Relaxed structures from a DFT study of CH4 adsorbed on Mo(321) precovered with 5.4 C per nm²

They can include metastable forms and reference structures, such as a clean host or a free molecule. Learned potentials proposed many of the starting structures, and made any amorphous part.

A slab (C7H4Mo66), relaxed in rev-vdW-DF2 with the first 30 atoms held:
77
Lattice="9.9571 0 0 -1.9914 11.1768 0 0 0 25" pbc="T T F"
Mo 0 0 6
Mo 7.966 1.863 6
Mo 5.974 3.726 6
Mo 3.983 5.588 6
Mo 1.991 7.451 6
Mo 0 9.314 6
Mo 2.987 0.532 6.841
Mo 0.996 2.395 6.841
Mo 8.961 4.258 6.841
Mo 6.97 6.121 6.841
Mo 4.978 7.983 6.841
Mo 2.987 9.846 6.841
Mo 5.974 1.065 7.683
Mo 3.983 2.927 7.683
Mo 1.991 4.79 7.683
Mo 0 6.653 7.683
Mo 7.966 8.516 7.683
Mo 5.974 10.379 7.683
Mo 8.961 1.597 8.525
Mo 6.97 3.46 8.525
Mo 4.978 5.322 8.525
Mo 2.987 7.185 8.525
Mo 0.996 9.048 8.525
Mo -0.996 10.911 8.525
Mo 3.983 0.266 9.366
Mo 1.991 2.129 9.366
Mo 0 3.992 9.366
Mo 7.966 5.854 9.366
Mo 5.974 7.717 9.366
Mo 3.983 9.58 9.366
Mo 6.959 10.104 10.138
Mo 6.961 0.788 10.221
Mo 4.992 2.649 10.202
Mo 2.986 4.51 10.185
Mo 0.997 6.36 10.219
Mo -0.979 8.223 10.208
Mo 0.047 1.354 11.022
Mo 5.989 5.042 11.015
Mo 0.048 10.623 11.034
Mo 8.012 3.178 11.098
Mo 4.005 6.932 11.056
Mo 2.03 8.803 11.077
Mo 3.004 1.808 11.864
Mo 6.976 7.402 11.872
Mo 1.062 3.744 11.991
Mo -0.96 5.52 11.974
Mo 5.021 9.329 11.988
Mo 3.029 11.162 11.969
Mo 7.956 9.826 12.578
Mo 8.148 0.543 12.651
Mo 3.956 4.228 12.729
Mo 2.13 6.191 12.744
Mo 0.043 7.851 12.749
Mo 5.948 2.344 12.772
Mo 1.022 1.33 13.447
Mo 6.551 4.798 13.489
Mo 4.989 6.882 13.495
Mo 2.766 8.71 13.582
Mo 0.504 10.279 13.688
Mo 8.642 3.046 13.752
Mo 3.897 1.536 14.209
C 0.713 3.252 14.183
Mo 7.991 7.156 14.216
Mo 0.392 5.287 14.347
C 4.687 8.852 14.25
C 2.402 10.687 14.32
C 7.307 1.644 14.353
C 8.355 5.085 14.368
C -0.998 9.047 14.355
Mo 4.396 10.988 14.39
Mo 6.613 9.277 14.572
Mo 2.62 3.703 14.702
H 3.053 5.262 16.204
H 4.006 3.629 16.382
C 3.667 4.591 16.855
H 4.588 5.147 17.068
H 3.11 4.358 17.769

A slab (C7H4Mo66), relaxed in rev-vdW-DF2 with the first 30 atoms held:
77
Lattice="9.9571 0 0 -1.9914 11.1768 0 0 0 25" pbc="T T F"
Mo 0 0 6
Mo 7.966 1.863 6
Mo 5.974 3.726 6
Mo 3.983 5.588 6
Mo 1.991 7.451 6
Mo 0 9.314 6
Mo 2.987 0.532 6.841
Mo 0.996 2.395 6.841
Mo 8.961 4.258 6.841
Mo 6.97 6.121 6.841
Mo 4.978 7.983 6.841
Mo 2.987 9.846 6.841
Mo 5.974 1.065 7.683
Mo 3.983 2.927 7.683
Mo 1.991 4.79 7.683
Mo 0 6.653 7.683
Mo 7.966 8.516 7.683
Mo 5.974 10.379 7.683
Mo 8.961 1.597 8.525
Mo 6.97 3.46 8.525
Mo 4.978 5.322 8.525
Mo 2.987 7.185 8.525
Mo 0.996 9.048 8.525
Mo -0.996 10.911 8.525
Mo 3.983 0.266 9.366
Mo 1.991 2.129 9.366
Mo 0 3.992 9.366
Mo 7.966 5.854 9.366
Mo 5.974 7.717 9.366
Mo 3.983 9.58 9.366
Mo -1.007 8.246 10.14
Mo 6.948 0.785 10.238
Mo 4.994 2.643 10.215
Mo 3.007 4.513 10.204
Mo 1.02 6.364 10.186
Mo 6.947 10.089 10.176
Mo 0.033 1.361 11.035
Mo 4.044 6.917 11.036
Mo 0.028 10.649 10.991
Mo 7.985 3.167 11.077
Mo 6.019 5.046 11.065
Mo 2.06 8.776 11.081
Mo 3.004 1.85 11.902
Mo 1.067 3.725 11.938
Mo -0.963 5.544 11.878
Mo 7.014 7.431 11.963
Mo 4.983 9.304 12.005
Mo 2.996 11.126 11.998
Mo 0.009 7.927 12.564
Mo 8.002 9.858 12.644
Mo 8.114 0.466 12.673
Mo 4.052 4.252 12.739
Mo 2.109 6.117 12.732
Mo 5.932 2.355 12.819
Mo 0.982 1.298 13.48
Mo 7.005 4.98 13.476
Mo 4.776 6.847 13.517
Mo 0.543 10.436 13.501
Mo 8.638 2.845 13.634
Mo 2.499 8.642 13.849
C 0.619 3.254 14.21
Mo 0.114 5.297 14.189
C 6.712 6.918 14.222
C 4.496 8.817 14.216
Mo 3.887 1.569 14.265
C 1.056 7.208 14.341
C 7.254 1.567 14.364
Mo 6.49 8.965 14.409
Mo 4.294 10.929 14.393
C 2.313 10.676 14.471
Mo 2.524 3.686 14.602
Mo -1.289 7.383 14.573
H 2.587 5.34 16.078
H 3.897 3.98 16.295
C 3.334 4.84 16.744
H 4.089 5.604 16.963
H 2.833 4.495 17.655

A slab (C7H4Mo66), relaxed in rev-vdW-DF2 with the first 30 atoms held:
77
Lattice="9.9571 0 0 -1.9914 11.1768 0 0 0 25" pbc="T T F"
Mo 0 0 6
Mo 7.966 1.863 6
Mo 5.974 3.726 6
Mo 3.983 5.588 6
Mo 1.991 7.451 6
Mo 0 9.314 6
Mo 2.987 0.532 6.841
Mo 0.996 2.395 6.841
Mo 8.961 4.258 6.841
Mo 6.97 6.121 6.841
Mo 4.978 7.983 6.841
Mo 2.987 9.846 6.841
Mo 5.974 1.065 7.683
Mo 3.983 2.927 7.683
Mo 1.991 4.79 7.683
Mo 0 6.653 7.683
Mo 7.966 8.516 7.683
Mo 5.974 10.379 7.683
Mo 8.961 1.597 8.525
Mo 6.97 3.46 8.525
Mo 4.978 5.322 8.525
Mo 2.987 7.185 8.525
Mo 0.996 9.048 8.525
Mo -0.996 10.911 8.525
Mo 3.983 0.266 9.366
Mo 1.991 2.129 9.366
Mo 0 3.992 9.366
Mo 7.966 5.854 9.366
Mo 5.974 7.717 9.366
Mo 3.983 9.58 9.366
Mo 6.961 10.096 10.13
Mo 6.961 0.787 10.222
Mo 4.987 2.656 10.201
Mo 2.984 4.526 10.175
Mo 1.011 6.373 10.225
Mo -0.983 8.237 10.192
Mo 0.06 1.359 11.04
Mo 0.054 10.64 11.045
Mo 8.007 3.184 11.068
Mo 6.017 5.03 11.052
Mo 4 6.925 11.079
Mo 2.024 8.788 11.061
Mo 3.024 1.844 11.88
Mo -0.967 5.532 11.917
Mo 6.998 7.384 11.904
Mo 1.058 3.75 11.964
Mo 5.027 9.289 11.984
Mo 3.017 11.15 11.976
Mo 8.132 0.473 12.628
Mo 3.967 4.296 12.642
Mo 7.977 9.821 12.565
Mo 0.031 7.881 12.736
Mo 5.991 2.345 12.792
Mo 2.037 6.167 12.799
Mo 1.073 1.38 13.475
Mo 5.037 6.851 13.505
Mo 2.747 8.709 13.549
Mo 8.667 2.913 13.62
Mo 6.714 4.73 13.635
Mo 0.477 10.316 13.727
Mo 3.99 1.658 14.24
Mo -0.024 5.291 14.228
C 4.649 8.797 14.244
C 7.364 1.549 14.339
C 0.637 3.292 14.274
C 5.023 3.646 14.329
Mo 8.023 7.173 14.257
C 2.391 10.737 14.263
C -1.021 9.062 14.373
Mo 4.404 10.946 14.397
Mo 6.585 9.259 14.539
Mo 2.551 3.77 14.608
H 2.819 5.43 16.025
H 2.856 3.734 16.859
C 3.001 4.833 16.956
H 4.036 5.009 17.266
H 2.279 5.197 17.695

A slab (C7H4Mo66), relaxed in rev-vdW-DF2 with the first 30 atoms held:
77
Lattice="9.9571 0 0 -1.9914 11.1768 0 0 0 25" pbc="T T F"
Mo 0 0 6
Mo 7.966 1.863 6
Mo 5.974 3.726 6
Mo 3.983 5.588 6
Mo 1.991 7.451 6
Mo 0 9.314 6
Mo 2.987 0.532 6.841
Mo 0.996 2.395 6.841
Mo 8.961 4.258 6.841
Mo 6.97 6.121 6.841
Mo 4.978 7.983 6.841
Mo 2.987 9.846 6.841
Mo 5.974 1.065 7.683
Mo 3.983 2.927 7.683
Mo 1.991 4.79 7.683
Mo 0 6.653 7.683
Mo 7.966 8.516 7.683
Mo 5.974 10.379 7.683
Mo 8.961 1.597 8.525
Mo 6.97 3.46 8.525
Mo 4.978 5.322 8.525
Mo 2.987 7.185 8.525
Mo 0.996 9.048 8.525
Mo -0.996 10.911 8.525
Mo 3.983 0.266 9.366
Mo 1.991 2.129 9.366
Mo 0 3.992 9.366
Mo 7.966 5.854 9.366
Mo 5.974 7.717 9.366
Mo 3.983 9.58 9.366
Mo 4.965 2.655 10.132
Mo 6.984 0.779 10.196
Mo 2.973 4.506 10.217
Mo 1.001 6.371 10.195
Mo -0.988 8.249 10.22
Mo 6.993 10.096 10.211
Mo 8.011 3.182 11.036
Mo 6.022 5.08 11.04
Mo 4.016 6.891 11.036
Mo 0.029 1.327 11.067
Mo 2.035 8.788 11.058
Mo 0.028 10.655 11.088
Mo 3.025 11.156 11.85
Mo -0.976 5.544 11.916
Mo 5.015 9.239 11.905
Mo 3.038 1.827 12.014
Mo 1.016 3.701 11.987
Mo 7.061 7.483 11.998
Mo 5.968 2.396 12.582
Mo 4.096 4.21 12.637
Mo 8.01 0.426 12.721
Mo 0.097 7.931 12.693
Mo 1.982 6.116 12.751
Mo 8.028 9.877 12.849
Mo 0.792 1.275 13.544
Mo 6.997 5.054 13.48
Mo 2.946 8.56 13.46
Mo 4.71 6.6 13.591
Mo 8.481 2.858 13.688
Mo 0.958 10.487 13.657
C 2.707 1.361 14.244
Mo -0.037 5.296 14.237
Mo 4.007 10.93 14.183
C 6.971 1.614 14.345
C 0.433 3.241 14.287
C 3.265 5.385 14.346
C 6.606 6.977 14.28
Mo 5.939 8.98 14.279
C -0.482 9.279 14.341
Mo 2.424 3.526 14.436
Mo 4.604 1.852 14.586
Mo 8.504 7.497 14.625
H 6.78 10.245 15.998
H 5.443 9.063 16.561
C 6.252 9.767 16.855
H 5.781 10.577 17.425
H 6.987 9.227 17.465

A slab (C7H4Mo66), relaxed in rev-vdW-DF2 with the first 30 atoms held:
77
Lattice="9.9571 0 0 -1.9914 11.1768 0 0 0 25" pbc="T T F"
Mo 0 0 6
Mo 7.966 1.863 6
Mo 5.974 3.726 6
Mo 3.983 5.588 6
Mo 1.991 7.451 6
Mo 0 9.314 6
Mo 2.987 0.532 6.841
Mo 0.996 2.395 6.841
Mo 8.961 4.258 6.841
Mo 6.97 6.121 6.841
Mo 4.978 7.983 6.841
Mo 2.987 9.846 6.841
Mo 5.974 1.065 7.683
Mo 3.983 2.927 7.683
Mo 1.991 4.79 7.683
Mo 0 6.653 7.683
Mo 7.966 8.516 7.683
Mo 5.974 10.379 7.683
Mo 8.961 1.597 8.525
Mo 6.97 3.46 8.525
Mo 4.978 5.322 8.525
Mo 2.987 7.185 8.525
Mo 0.996 9.048 8.525
Mo -0.996 10.911 8.525
Mo 3.983 0.266 9.366
Mo 1.991 2.129 9.366
Mo 0 3.992 9.366
Mo 7.966 5.854 9.366
Mo 5.974 7.717 9.366
Mo 3.983 9.58 9.366
Mo 6.955 10.107 10.13
Mo 6.955 0.78 10.22
Mo 4.99 2.649 10.199
Mo 3.001 4.523 10.217
Mo 1.02 6.372 10.21
Mo -0.985 8.231 10.198
Mo 0.043 1.355 11.041
Mo 7.996 3.163 11.041
Mo 0.043 10.631 11.033
Mo 6.011 5.06 11.064
Mo 4.008 6.923 11.091
Mo 2.018 8.777 11.068
Mo 3.006 1.815 11.878
Mo -0.958 5.518 11.91
Mo 7.008 7.432 11.86
Mo 1.101 3.748 11.98
Mo 5.021 9.283 12.013
Mo 3.002 11.158 11.993
Mo 8.084 0.478 12.637
Mo 7.962 9.846 12.576
Mo 4.071 4.183 12.726
Mo 0.049 7.872 12.727
Mo 5.967 2.387 12.769
Mo 2.067 6.141 12.84
Mo 1.056 1.362 13.482
Mo 6.924 4.832 13.464
Mo 2.774 8.731 13.55
Mo 8.697 2.872 13.59
Mo 4.948 6.772 13.655
Mo 0.502 10.312 13.687
Mo 3.887 1.602 14.229
Mo -0.075 5.275 14.232
Mo 8.006 7.19 14.219
C 4.686 8.82 14.249
C 7.267 1.651 14.345
C 0.644 3.284 14.266
C 3.5 5.562 14.313
C -1.006 9.063 14.34
C 2.409 10.722 14.266
Mo 4.4 10.989 14.432
Mo 6.59 9.297 14.572
Mo 2.502 3.813 14.753
H 3.633 3.626 16.618
H 2.172 4.819 16.766
C 3.058 4.354 17.252
H 3.744 5.163 17.522
H 2.711 3.791 18.126

A slab (C6Mo66), relaxed in rev-vdW-DF2 with the first 30 atoms held:
72
Lattice="9.9571 0 0 -1.9914 11.1768 0 0 0 25" pbc="T T F"
Mo 0 0 6
Mo 7.966 1.863 6
Mo 5.974 3.726 6
Mo 3.983 5.588 6
Mo 1.991 7.451 6
Mo 0 9.314 6
Mo 2.987 0.532 6.841
Mo 0.996 2.395 6.841
Mo 8.961 4.258 6.841
Mo 6.97 6.121 6.841
Mo 4.978 7.983 6.841
Mo 2.987 9.846 6.841
Mo 5.974 1.065 7.683
Mo 3.983 2.927 7.683
Mo 1.991 4.79 7.683
Mo 0 6.653 7.683
Mo 7.966 8.516 7.683
Mo 5.974 10.379 7.683
Mo 8.961 1.597 8.525
Mo 6.97 3.46 8.525
Mo 4.978 5.322 8.525
Mo 2.987 7.185 8.525
Mo 0.996 9.048 8.525
Mo -0.996 10.911 8.525
Mo 3.983 0.266 9.366
Mo 1.991 2.129 9.366
Mo 0 3.992 9.366
Mo 7.966 5.854 9.366
Mo 5.974 7.717 9.366
Mo 3.983 9.58 9.366
Mo 6.96 10.102 10.138
Mo 6.962 0.786 10.221
Mo 4.994 2.644 10.196
Mo 2.98 4.513 10.175
Mo 0.995 6.361 10.219
Mo -0.979 8.223 10.209
Mo 0.047 1.352 11.022
Mo 5.997 5.042 11.019
Mo 0.051 10.624 11.037
Mo 8.012 3.178 11.098
Mo 4.007 6.937 11.056
Mo 2.031 8.803 11.079
Mo 3.007 1.809 11.873
Mo 6.974 7.398 11.877
Mo 1.059 3.746 11.997
Mo -0.962 5.52 11.979
Mo 5.022 9.326 11.991
Mo 3.031 11.161 11.972
Mo 8.151 0.541 12.649
Mo 7.955 9.824 12.577
Mo 3.964 4.242 12.667
Mo 2.121 6.189 12.742
Mo 0.038 7.855 12.749
Mo 5.95 2.342 12.768
Mo 1.022 1.325 13.443
Mo 6.537 4.787 13.519
Mo 4.984 6.872 13.503
Mo 2.765 8.707 13.585
Mo 8.646 3.043 13.747
Mo 0.502 10.279 13.695
Mo 3.917 1.548 14.212
C 0.705 3.241 14.197
Mo 7.993 7.152 14.217
C 4.688 8.85 14.248
C 7.307 1.644 14.348
C 2.403 10.69 14.32
C 8.358 5.082 14.356
Mo 0.399 5.282 14.362
C -1 9.049 14.358
Mo 4.399 10.985 14.387
Mo 2.619 3.718 14.614
Mo 6.616 9.275 14.571
